Relaxed surfaces of ScN (Fm-3m)

Miller indices refer to the conventional cell with roughly a = 4.5 Å. A slab's termination, or an adsorbate's site, needn't be the most stable one. Unless it was free, the lattice is the bulk crystal's, which may come from another functional.

A (100) slab (7 N and 7 Sc atoms), relaxed in r2SCAN:
14
Lattice="3.1741 0 0 0 3.1741 0 0 0 28.3665" pbc="T T F"
Sc 0 0 7.493
N 1.587 1.587 7.487
N 0 0 9.672
Sc 1.587 1.587 9.679
Sc 0 0 11.934
N 1.587 1.587 11.935
N 0 0 14.183
Sc 1.587 1.587 14.183
Sc 0 0 16.433
N 1.587 1.587 16.431
N 0 0 18.694
Sc 1.587 1.587 18.687
Sc 0 0 20.874
N 1.587 1.587 20.88

A (100) slab (10 N and 10 Sc atoms), relaxed in r2SCAN with the first 4 atoms held:
20
Lattice="3.1741 0 0 0 3.1741 0 0 0 35.0997" pbc="T T F"
Sc 0 0 16.428
N 1.587 1.587 16.428
N 0 0 18.672
Sc 1.587 1.587 18.672
Sc 0 0 7.488
N 1.587 1.587 7.482
N 0 0 9.669
Sc 1.587 1.587 9.675
Sc 0 0 11.93
N 1.587 1.587 11.932
N 0 0 14.179
Sc 1.587 1.587 14.18
Sc 0 0 20.92
N 1.587 1.587 20.921
N 0 0 23.168
Sc 1.587 1.587 23.17
Sc 0 0 25.425
N 1.587 1.587 25.431
N 0 0 27.617
Sc 1.587 1.587 27.611
